Relaxed structures from a DFT study of an O vacancy near the interface of amorphous Al2O3 on amorphous InGa3Zn2O8

They can include metastable forms and reference structures, such as a clean host or a free molecule. Learned potentials proposed many of the starting structures, and made any amorphous part.

A periodic cell (Al52Ga30In10O157Zn20), relaxed in HSE06:
269
Lattice="11 0 0 0 11 0 0 0 25.3497" pbc="T T T"
Ga 8.368 3.947 0.22
O 7.862 9.364 0.213
O 0.272 9.905 0.273
In 2.526 3.905 0.403
Zn 7.535 0.307 0.698
Zn 3.58 0.685 0.674
O 5.6 7.197 0.679
Ga 5.536 5.247 0.946
Ga 9.579 9.088 0.918
Ga 3.447 7.345 0.976
O 3.681 5.474 1.111
O 8.947 5.505 1.127
O 5.785 3.191 1.196
In 10.978 6.199 1.227
O 1.516 7.723 1.165
O 8.981 2.869 1.593
O 0.331 0.998 1.736
O 2.965 2.31 1.667
Zn 10.93 2.886 1.657
O 3.278 10.119 1.738
Zn 1.432 9.699 1.886
O 8.973 10.547 2.131
O 6.273 0.358 2.186
O 0.74 4.493 2.33
O 9.872 7.804 2.316
Ga 6.039 2.102 2.613
O 3.935 7.822 2.748
O 5.981 5.529 2.778
Zn 8.298 6.415 2.755
Ga 10.275 0.391 3.135
O 7.244 8.007 3.09
Zn 8.687 3.661 3.285
Ga 5.611 7.301 3.338
Ga 2.824 2.031 3.453
Ga 3.847 9.884 3.451
In 7.28 10.014 3.463
O 0.368 9.85 3.584
O 7.274 2.443 3.937
O 4.65 2.549 3.855
Zn 4.776 4.586 3.907
O 0.95 6.75 3.874
Ga 10.705 8.093 3.951
O 2.866 0.367 4.126
Ga 1.259 4.839 4.064
O 9.992 1.85 4.277
O 8.681 5.242 4.29
Zn 2.803 7.151 4.292
O 5.417 9.751 4.377
O 1.754 2.974 4.561
O 3.099 5.225 4.651
O 8.624 10.681 4.931
O 2.959 8.928 5.012
Zn 1.601 10.349 5.112
Ga 8.294 1.519 5.217
O 5.135 7.222 5.158
Ga 5.473 2.454 5.565
O 5.896 4.264 5.614
O 10.018 8.028 5.62
O 0.51 4.721 5.797
Zn 10.696 2.929 5.856
Ga 4.615 8.861 5.971
O 6.636 1.157 6.123
In 7.795 4.991 6.191
Zn 4.792 5.864 6.428
O 8.744 2.871 6.49
In 2.432 3.882 6.504
Zn 10.74 6.35 6.58
O 4.038 2.46 6.732
In 9.089 9.57 6.685
O 0.576 10.31 6.686
O 4.541 10.447 6.988
O 7.073 9.163 7.205
O 0.967 2.514 7.428
O 9.166 5.752 7.45
Ga 6.31 10.819 7.414
O 1.294 7.084 7.502
O 3.59 5.11 7.73
O 6.298 5.994 7.662
Zn 1.475 0.62 7.772
O 4.211 8.053 7.781
Ga 0.847 8.784 7.786
O 8.796 0.26 8.064
Ga 4.422 1.938 8.445
In 8.034 2.238 8.472
O 10.096 8.902 8.474
O 6.114 1.199 8.702
Zn 2.858 6.716 8.702
Ga 3.85 9.8 8.668
In 6.165 7.823 8.766
O 3.142 0.738 8.876
O 2.032 9.521 8.927
Ga 5.456 4.832 8.977
O 7.134 4.002 9.11
Ga 0.384 2.766 9.201
Zn 8.788 5.159 9.224
O 9.661 3.249 9.494
O 0.263 0.874 9.568
O 4.466 3.314 9.65
O 5.506 9.728 9.585
Ga 9.606 10.951 9.744
O 1.605 3.948 9.901
Ga 9.496 7.929 9.909
O 4.883 6.311 9.971
O 7.782 7.313 9.956
O 10.098 6.269 10.339
Zn 1.911 0.09 10.386
Zn 6.293 0.271 10.556
O 8.252 1.036 10.554
O 2.183 6.902 10.689
Ga 3.081 3.317 10.878
O 9.776 9.495 10.978
In 0.735 5.424 11.216
O 3.013 9.824 11.32
O 2.46 1.728 11.566
In 9.153 2.657 11.614
Zn 7.782 6.344 11.723
Ga 4.383 6.389 11.755
Ga 2.217 8.33 11.918
O 5.373 1.014 12.094
O 10.894 3.622 12.065
O 8.162 4.479 12.135
O 3.629 4.644 12.062
O 6.039 6.937 12.426
Zn 3.646 0.243 12.523
Ga 0.85 1.323 12.761
Ga 9.86 9.087 12.816
O 3.486 7.488 13.012
O 8.481 7.866 12.963
O 0.615 8.291 12.978
O 0.716 5.606 13.326
Ga 6.317 1.753 13.445
O 8.203 1.9 13.544
O 1.985 10.978 13.535
Ga 6.725 8.254 13.56
O 6.135 3.569 13.745
Al 0.153 4.014 13.834
Zn 4.264 4.117 13.761
Al 7.861 4.175 13.833
O 6.588 10.043 13.857
O 1.252 2.637 14.003
Al 0.736 7.039 14.276
O 9.752 10.083 14.386
O 9.518 3.988 14.601
Ga 9.39 0.927 14.737
O 7.514 5.652 14.807
Al 3.76 7.496 14.84
O 4.242 5.697 15.008
O 5.799 7.627 15.133
O 5.583 1.354 15.162
O 3.413 9.273 15.159
Al 2.062 10.45 15.174
O 2.116 6.796 15.293
O 10.344 7.294 15.303
Al 6.474 10.818 15.4
O 3.338 3.407 15.453
Al 5.895 5.821 15.664
Al 1.511 2.479 15.771
O 0.856 4.256 15.808
Al 2.561 5.101 15.824
Al 8.787 6.52 15.766
O 10.538 1.883 15.943
Al 9.994 9.009 15.895
O 8.077 0.327 16.007
O 2.34 0.942 16.06
O 8.322 8.254 16.114
O 0.695 9.66 16.053
Al 4.837 2.702 16.175
Al 9.86 3.567 16.39
O 5.856 4.149 16.505
O 5.761 9.785 16.595
Al 6.652 8.224 16.78
Al 4.102 9.313 16.808
O 9.057 5.182 16.93
O 8.153 2.867 16.976
O 4.118 7.596 17.043
O 6.787 6.387 17.19
Al 7.387 4.424 17.375
Al 8.036 1.22 17.547
O 2.645 5.265 17.578
O 4.394 1.955 17.67
O 2.934 10.188 17.659
O 1.631 2.572 17.753
Al 1.188 9.617 17.793
Al 2.764 1.026 17.912
Al 2.922 6.932 18.14
O 10.42 3.485 18.194
O 1.488 7.945 18.229
O 10.301 9.124 18.163
O 6.612 0.614 18.372
Al 1.289 4.324 18.354
O 9.458 0.839 18.512
Al 0.024 1.813 18.521
O 6.948 8.527 18.51
O 0.983 0.224 18.583
O 0.229 5.731 18.603
Al 9.571 5.062 18.962
Al 7.354 6.826 18.963
Al 10.85 7.441 18.968
O 7.607 4.782 19.094
O 9.099 6.859 19.086
Al 5.215 1.548 19.224
Al 6.462 10.041 19.446
Al 9.566 10.269 19.362
O 4.782 9.356 19.613
O 3.479 0.937 19.668
O 3.549 6.775 19.764
O 6.056 2.9 20.141
O 1.986 4.245 20.074
O 6.049 6.43 20.101
O 0.575 1.916 20.238
O 8.071 10.127 20.235
Al 1.082 0.17 20.476
Al 6.23 4.689 20.535
O 5.78 0.453 20.645
Al 4.986 7.833 20.601
O 2.182 9.749 20.593
O 9.879 4.702 20.684
O 0.278 7.496 20.687
Al 3.862 10.467 20.673
Al 3.036 5.494 20.832
O 10.54 10.344 20.789
Al 1.403 3.035 21.249
O 4.46 4.59 21.394
Al 6.663 1.802 21.49
Al 0.14 5.827 21.543
Al 1.813 8.159 21.532
O 6.347 8.646 21.51
O 1.896 6.257 21.93
O 3.684 8.21 21.86
Al 7.711 9.595 21.887
O 8.337 2.352 21.972
O 7.273 4.878 22.034
Al 8.955 4.212 22.143
O 1.096 0.427 22.272
O 2.776 2.45 22.258
O 0.514 3.992 22.395
O 3.991 10.93 22.483
Al 10.72 10.195 22.594
Al 4.224 3.381 22.662
O 9.189 9.067 22.715
O 7.196 0.118 22.841
O 5.708 2.442 22.849
O 9.874 6.035 22.773
Al 2.567 0.827 23.045
O 0.908 8.844 23.034
Al 6.653 5.775 23.436
O 5.09 6.415 23.388
Al 8.531 1.382 23.467
Al 9.333 7.482 23.54
Al 4.291 7.927 23.464
Al 5.461 10.827 23.507
O 10.028 0.488 23.872
O 9.322 3.763 23.935
O 7.657 7.125 24.01
Al 0.087 3.974 24.065
O 5.479 9.155 24.097
O 4.113 3.488 24.418
O 2.969 8.041 24.624
O 2.146 0.557 24.695
Al 5.763 2.59 24.773
O 6.695 4.601 24.828
Al 1.133 8.405 24.776
O 5.166 0.862 24.901
O 7.577 1.911 24.867
O 0.968 5.157 25.005
O 10.345 7.716 24.978
Al 6.652 8.201 25.038
O 0.563 2.602 25.066
Al 0.438 0.761 25.223

A periodic cell (Al52Ga30In10O157Zn20, charge +1, net moment 1 μB), relaxed in HSE06:
269
Lattice="11 0 0 0 11 0 0 0 25.3497" pbc="T T T"
Ga 8.369 3.94 0.197
O 7.86 9.375 0.216
O 0.282 9.918 0.269
In 2.523 3.921 0.402
Zn 7.535 0.319 0.683
Zn 3.588 0.716 0.691
O 5.594 7.204 0.655
Ga 5.539 5.249 0.928
Ga 9.587 9.108 0.909
Ga 3.463 7.355 0.965
O 3.686 5.484 1.119
O 8.96 5.502 1.106
O 5.784 3.209 1.184
In 10.991 6.211 1.227
O 1.531 7.737 1.171
O 9.002 2.875 1.569
O 0.36 1.01 1.736
O 2.97 2.337 1.679
Zn 10.946 2.896 1.658
O 3.298 10.136 1.735
Zn 1.453 9.72 1.875
O 8.996 10.57 2.112
O 6.284 0.385 2.183
O 0.753 4.504 2.333
O 9.889 7.827 2.317
Ga 6.066 2.132 2.603
Zn 8.315 6.465 2.702
O 3.965 7.84 2.735
O 6.015 5.54 2.753
O 7.255 8.04 3.045
Ga 10.3 0.402 3.127
Zn 8.698 3.753 3.212
Ga 5.64 7.308 3.308
Ga 3.886 9.911 3.436
In 7.307 10.039 3.436
Ga 2.841 2.052 3.461
O 0.397 9.868 3.588
O 4.671 2.582 3.846
O 7.325 2.515 3.886
Zn 4.794 4.615 3.877
O 0.967 6.763 3.87
Ga 10.732 8.109 3.945
O 2.916 0.388 4.136
Ga 1.274 4.859 4.061
O 8.738 5.314 4.245
Zn 2.823 7.161 4.244
O 10.057 1.864 4.274
O 5.452 9.774 4.378
O 1.774 2.987 4.591
O 3.121 5.244 4.636
O 8.652 10.718 4.897
O 2.994 8.925 4.994
Ga 8.347 1.58 5.148
O 5.207 7.222 5.141
Zn 1.639 10.344 5.087
Ga 5.482 2.504 5.548
O 5.932 4.298 5.596
O 10.127 8.1 5.654
Zn 10.757 2.958 5.84
O 0.554 4.763 5.812
Ga 4.647 8.852 5.923
O 6.674 1.207 6.029
In 7.863 5.034 6.127
O 8.782 2.944 6.439
Zn 4.875 5.871 6.426
In 2.483 3.942 6.489
Zn 10.813 6.4 6.604
O 4.059 2.458 6.741
In 9.164 9.639 6.655
O 0.796 10.375 6.77
O 4.583 10.453 6.96
O 7.169 9.235 7.262
Ga 6.355 10.87 7.259
O 9.207 5.809 7.424
O 1.028 2.592 7.503
O 1.327 7.131 7.603
Zn 1.705 0.779 7.659
O 3.647 5.134 7.731
O 6.384 5.981 7.672
O 4.315 8.063 7.735
O 8.998 0.376 7.941
Ga 0.965 8.86 7.86
Ga 4.506 1.941 8.445
In 8.12 2.276 8.393
O 10.186 9.056 8.529
O 6.199 1.181 8.624
Ga 3.961 9.791 8.635
Zn 2.984 6.775 8.655
In 6.25 7.837 8.754
O 3.231 0.721 8.902
Ga 5.548 4.84 8.99
O 2.201 9.4 9.085
O 7.209 3.985 9.219
Zn 8.832 5.205 9.184
Ga 0.42 2.733 9.273
O 9.718 3.293 9.547
O 4.515 3.325 9.64
Ga 9.731 10.901 9.621
O 0.351 0.884 9.739
O 5.495 9.676 9.711
O 4.949 6.323 9.95
O 7.886 7.31 9.922
Ga 9.593 7.959 9.901
O 1.58 3.848 10.198
O 10.234 6.294 10.254
Zn 1.973 10.988 10.345
Zn 6.495 0.218 10.436
O 8.346 0.962 10.446
O 2.396 6.947 10.772
Ga 3.223 3.31 10.94
O 9.867 9.503 10.993
In 0.886 5.572 11.142
In 8.923 2.677 11.508
O 2.728 1.661 11.644
O 2.882 9.909 11.632
Ga 4.356 6.421 11.717
Zn 7.757 6.417 11.691
O 5.62 1.133 11.953
O 8.294 4.571 12.149
O 3.689 4.655 12.108
Ga 2.216 8.319 12.084
Zn 4.112 0.114 12.228
O 10.758 2.635 12.414
O 6.017 6.928 12.414
Ga 1.248 1.535 12.781
Ga 9.839 9.048 12.787
O 8.403 7.908 12.94
O 0.536 8.086 12.945
O 3.527 7.487 13.07
O 0.415 5.351 13.158
O 8.246 1.683 13.448
Ga 6.397 1.78 13.458
O 1.143 10.928 13.547
Ga 6.64 8.254 13.567
O 6.22 3.599 13.707
Zn 4.329 4.147 13.82
Al 7.86 4.337 13.829
O 6.38 10.051 13.828
Al 0.054 3.768 13.883
O 1.549 2.797 14.031
Al 0.538 6.779 14.189
O 9.63 10.048 14.329
O 9.419 3.943 14.617
Ga 9.288 0.861 14.781
O 7.465 5.734 14.823
Al 3.627 7.465 14.885
O 5.555 1.403 15.128
O 4.215 5.692 15.06
O 1.985 6.625 15.119
O 3.168 9.292 15.071
Al 1.773 10.45 15.099
O 5.76 7.656 15.165
O 10.221 7.213 15.254
Al 6.359 10.825 15.386
O 3.353 3.412 15.559
Al 5.86 5.86 15.713
O 10.514 1.879 15.769
Al 1.569 2.478 15.808
O 0.762 4.2 15.819
Al 2.514 5.051 15.827
Al 9.91 8.961 15.762
Al 8.674 6.529 15.893
O 7.976 0.277 16.021
O 2.288 0.883 15.992
O 0.517 9.65 16.116
Al 4.833 2.694 16.235
O 8.284 8.296 16.161
Al 9.829 3.526 16.395
O 5.854 4.151 16.525
O 5.617 9.802 16.569
Al 3.939 9.351 16.694
Al 6.595 8.292 16.797
O 3.914 7.611 16.892
O 8.131 2.791 16.994
O 8.996 5.127 16.951
O 6.778 6.437 17.195
Al 7.372 4.333 17.414
Al 7.978 1.152 17.586
O 2.565 5.266 17.565
O 4.357 1.886 17.681
O 1.605 2.538 17.741
O 2.833 10.153 17.675
Al 2.711 0.969 17.935
Al 1.077 9.593 17.851
Al 2.848 6.931 18.125
O 10.394 3.448 18.194
O 1.416 7.909 18.225
O 6.561 0.568 18.411
Al 1.24 4.309 18.371
O 10.294 9.108 18.358
O 9.437 0.82 18.509
O 6.892 8.549 18.525
O 0.944 0.23 18.618
Al 10.993 1.798 18.583
O 0.174 5.707 18.634
Al 9.524 5.043 18.994
Al 7.309 6.846 18.97
Al 10.797 7.43 19.023
O 7.569 4.746 19.109
O 9.047 6.833 19.086
Al 5.168 1.5 19.255
Al 9.543 10.286 19.439
O 4.713 9.345 19.613
Al 6.413 10.002 19.552
O 3.422 0.904 19.692
O 3.537 6.762 19.718
O 6.018 2.873 20.141
O 1.983 4.231 20.062
O 6.021 6.421 20.102
O 0.559 1.928 20.274
O 8.046 10.169 20.277
Al 1.063 0.177 20.52
Al 6.2 4.671 20.537
Al 4.947 7.824 20.583
O 2.119 9.724 20.605
O 5.731 0.436 20.684
O 9.854 4.681 20.706
O 0.229 7.47 20.735
Al 3.802 10.424 20.7
Al 3.026 5.492 20.81
O 10.502 10.41 20.863
Al 1.418 3.038 21.265
O 4.445 4.59 21.381
O 6.341 8.692 21.42
Al 6.641 1.783 21.497
Al 0.131 5.799 21.576
Al 1.772 8.147 21.553
O 3.666 8.211 21.847
O 1.899 6.257 21.916
Al 7.704 9.605 21.919
O 8.316 2.345 21.958
O 7.252 4.872 22.028
Al 8.915 4.181 22.141
O 1.104 0.435 22.309
O 2.785 2.452 22.266
O 0.544 4.017 22.398
O 3.965 10.909 22.502
Al 10.71 10.212 22.642
Al 4.221 3.396 22.666
O 9.178 9.068 22.744
O 9.874 6.012 22.814
O 7.185 0.13 22.856
O 5.698 2.448 22.852
Al 2.574 0.84 23.072
O 0.893 8.844 23.051
Al 6.647 5.786 23.426
O 5.087 6.425 23.353
Al 8.535 1.412 23.473
Al 4.283 7.933 23.452
Al 5.447 10.837 23.508
Al 9.338 7.478 23.552
O 10.02 0.506 23.896
O 9.323 3.716 23.912
O 7.65 7.138 23.995
Al 0.084 3.993 24.061
O 5.492 9.153 24.061
O 4.113 3.509 24.42
O 2.972 8.05 24.618
O 2.156 0.579 24.72
Al 5.757 2.597 24.768
O 6.702 4.615 24.814
Al 1.137 8.413 24.785
O 5.162 0.871 24.902
O 7.568 1.932 24.867
O 0.968 5.176 25.002
O 10.345 7.725 24.992
Al 6.654 8.213 25.029
O 0.574 2.624 25.064
Al 0.446 0.782 25.23

A periodic cell (Al52Ga30In10O158Zn20), relaxed in r2SCAN:
270
Lattice="11 0 0 0 11 0 0 0 25.3497" pbc="T T T"
Ga 8.363 3.903 0.22
O 7.866 9.368 0.231
O 0.283 9.894 0.282
In 2.509 3.895 0.43
Zn 7.571 0.321 0.713
Zn 3.589 0.685 0.679
O 5.611 7.19 0.742
Ga 9.586 9.082 0.935
Ga 5.54 5.227 0.951
Ga 3.431 7.334 0.999
O 5.772 3.184 1.196
O 3.682 5.462 1.155
O 8.945 5.461 1.162
O 1.511 7.719 1.201
In 10.983 6.179 1.261
O 8.983 2.823 1.599
O 2.977 2.292 1.687
Zn 10.931 2.854 1.704
O 3.291 10.112 1.731
O 0.361 0.971 1.76
Zn 1.442 9.708 1.904
O 8.996 10.549 2.139
O 6.286 0.349 2.186
O 0.775 4.456 2.349
O 9.883 7.799 2.348
Ga 6.057 2.097 2.609
O 6.021 5.503 2.786
Zn 8.314 6.428 2.764
O 3.934 7.824 2.768
O 7.262 8.011 3.093
Ga 10.305 0.363 3.173
Zn 8.697 3.724 3.241
Ga 5.629 7.285 3.295
Ga 3.859 9.869 3.448
Ga 2.835 2.011 3.471
In 7.305 10.021 3.484
O 0.408 9.833 3.629
O 4.668 2.541 3.861
O 7.314 2.473 3.909
Zn 4.789 4.574 3.891
O 0.97 6.714 3.886
Ga 10.739 8.072 3.98
O 2.877 0.344 4.146
Ga 1.283 4.811 4.096
O 10.065 1.864 4.277
O 8.753 5.269 4.295
Zn 2.821 7.129 4.306
O 5.429 9.775 4.398
O 1.776 2.948 4.605
O 3.132 5.208 4.67
O 8.716 10.692 4.915
O 2.966 8.904 5.034
O 5.178 7.223 5.137
Ga 8.362 1.55 5.17
Zn 1.634 10.346 5.175
Ga 5.526 2.465 5.551
O 5.955 4.268 5.602
O 10.109 8.024 5.678
Zn 10.763 2.906 5.883
O 0.572 4.719 5.861
O 6.695 1.141 6.042
Ga 4.626 8.845 5.959
In 7.869 5.015 6.207
Zn 4.86 5.845 6.379
O 8.794 2.896 6.462
In 2.481 3.848 6.552
Zn 10.835 6.362 6.649
O 4.104 2.431 6.744
In 9.238 9.621 6.709
O 0.694 10.277 6.8
O 4.58 10.442 6.989
O 7.199 9.204 7.239
Ga 6.36 10.823 7.308
O 1.008 2.468 7.478
O 9.244 5.775 7.487
O 6.37 6.026 7.622
O 1.385 7.073 7.62
O 3.714 5.078 7.726
O 4.272 8.062 7.774
Zn 1.533 0.606 7.917
Ga 0.961 8.778 7.944
O 9.026 0.323 8.028
In 8.133 2.237 8.44
Ga 4.521 1.932 8.456
O 6.214 1.175 8.634
O 10.186 8.948 8.57
Zn 3.012 6.696 8.714
In 6.253 7.832 8.749
Ga 3.939 9.79 8.688
O 3.257 0.726 8.935
Ga 5.511 4.831 8.924
O 7.191 4.008 9.062
O 2.139 9.51 9.121
Ga 0.442 2.762 9.273
Zn 8.869 5.159 9.255
O 9.708 3.251 9.499
O 0.399 0.875 9.744
O 4.563 3.295 9.681
O 5.561 9.695 9.654
Ga 9.739 10.929 9.745
O 1.692 4.018 9.793
O 4.888 6.301 9.912
O 7.85 7.275 9.96
Ga 9.556 7.931 9.975
O 10.215 6.28 10.332
Zn 6.441 0.281 10.465
O 8.318 1.008 10.488
Zn 2.243 0.14 10.579
Ga 3.119 3.348 10.823
O 2.353 6.958 10.772
O 9.805 9.5 11.035
In 0.872 5.455 11.194
O 3.25 9.783 11.511
O 2.414 1.834 11.557
In 9.142 2.626 11.621
Zn 7.732 6.302 11.694
Ga 4.27 6.432 11.684
O 10.963 3.62 11.925
O 5.453 1 11.975
O 3.491 4.699 12.034
Ga 2.226 8.385 12.043
O 8.188 4.491 12.121
O 5.976 6.925 12.333
Zn 4.586 10.374 12.674
O 10.251 1.18 12.825
Ga 1.102 1.462 12.842
O 8.431 7.873 12.95
Ga 9.845 9.105 12.865
O 0.591 8.261 12.989
O 3.491 7.493 13.096
Ga 6.145 1.959 13.334
O 0.716 5.608 13.327
O 1.667 10.857 13.443
Ga 6.68 8.137 13.54
O 7.987 2.167 13.602
O 5.949 3.747 13.643
Al 0.062 4.029 13.654
O 6.219 9.961 13.727
Al 7.821 4.109 13.811
Zn 4.06 4.188 13.763
O 1.266 2.814 14.056
Al 0.7 7.027 14.304
O 9.659 10.034 14.435
Ga 9.43 0.977 14.553
O 9.549 4.047 14.572
O 7.485 5.621 14.772
Al 3.72 7.495 14.913
O 5.459 1.381 15.033
O 4.184 5.701 15.07
O 5.765 7.595 15.107
O 3.372 9.34 15.078
Al 1.949 10.464 15.083
O 2.064 6.803 15.341
O 10.307 7.278 15.314
Al 6.394 10.87 15.275
O 3.273 3.428 15.492
Al 5.872 5.764 15.633
Al 8.756 6.492 15.736
O 7.998 0.381 15.834
Al 1.45 2.495 15.825
O 10.525 1.896 15.886
Al 2.53 5.117 15.897
Al 9.947 8.996 15.943
O 2.292 0.936 15.993
O 0.671 9.633 16.041
Al 4.779 2.696 16.137
O 0.846 4.264 16.114
O 8.258 8.225 16.076
Al 9.871 3.58 16.377
O 5.845 4.1 16.468
O 5.742 9.814 16.494
Al 6.594 8.217 16.738
Al 4.069 9.403 16.727
O 8.147 2.856 16.93
O 9.015 5.174 16.92
O 4.062 7.68 16.983
O 6.713 6.368 17.174
Al 8.022 1.191 17.434
Al 7.363 4.388 17.366
O 4.372 1.923 17.63
O 2.689 5.303 17.635
O 2.922 10.207 17.663
O 1.605 2.514 17.788
Al 1.171 9.619 17.768
Al 2.738 1.023 17.908
Al 2.923 6.985 18.149
O 10.236 9.104 18.101
O 10.366 3.456 18.216
Al 1.233 4.335 18.242
O 1.461 7.959 18.238
O 6.6 0.608 18.31
O 9.415 0.796 18.454
Al 10.98 1.795 18.549
O 6.903 8.541 18.456
O 0.937 0.192 18.596
O 0.178 5.734 18.564
Al 7.313 6.834 18.927
Al 9.535 5.051 18.961
Al 10.815 7.432 18.954
O 7.579 4.769 19.081
O 9.055 6.862 19.085
Al 5.204 1.556 19.196
Al 9.525 10.241 19.343
Al 6.448 10.068 19.384
O 3.473 0.941 19.659
O 4.796 9.354 19.652
O 3.533 6.814 19.775
O 1.932 4.246 20.03
O 6.03 2.91 20.118
O 6.028 6.439 20.085
O 8.03 10.068 20.226
O 0.527 1.886 20.263
Al 1.049 0.141 20.484
Al 6.21 4.699 20.521
O 5.792 0.465 20.611
Al 4.975 7.83 20.64
O 2.177 9.74 20.594
O 9.856 4.702 20.683
O 0.256 7.493 20.674
Al 3.851 10.476 20.673
Al 2.999 5.482 20.784
O 10.502 10.317 20.78
Al 1.376 3.042 21.222
O 4.432 4.601 21.374
Al 6.639 1.818 21.475
Al 0.119 5.824 21.539
Al 1.804 8.142 21.532
O 6.322 8.571 21.62
O 1.879 6.242 21.915
O 3.666 8.198 21.892
Al 7.682 9.559 21.894
O 8.32 2.341 21.97
O 7.254 4.879 22.028
Al 8.938 4.206 22.145
O 2.753 2.446 22.238
O 1.082 0.386 22.283
O 0.498 3.983 22.396
O 3.993 10.932 22.481
Al 10.698 10.167 22.6
Al 4.192 3.396 22.656
O 9.17 9.051 22.729
O 7.177 0.094 22.849
O 5.69 2.464 22.837
O 9.86 6.034 22.779
Al 2.555 0.825 23.041
O 0.889 8.813 23.041
Al 6.644 5.769 23.445
O 5.066 6.38 23.45
Al 8.513 1.35 23.46
Al 4.283 7.906 23.487
Al 5.449 10.8 23.53
Al 9.318 7.47 23.563
O 10.015 0.471 23.884
O 9.316 3.764 23.937
Al 0.083 3.97 24.072
O 7.646 7.11 24.052
O 5.45 9.14 24.155
O 4.088 3.487 24.42
O 2.953 8.016 24.642
O 2.15 0.562 24.7
Al 5.749 2.596 24.761
O 6.692 4.578 24.825
Al 1.125 8.385 24.788
O 5.161 0.868 24.901
O 7.574 1.913 24.865
O 0.963 5.167 25.009
O 10.333 7.699 25.007
O 0.551 2.599 25.09
Al 6.648 8.198 25.078
Al 0.44 0.752 25.235
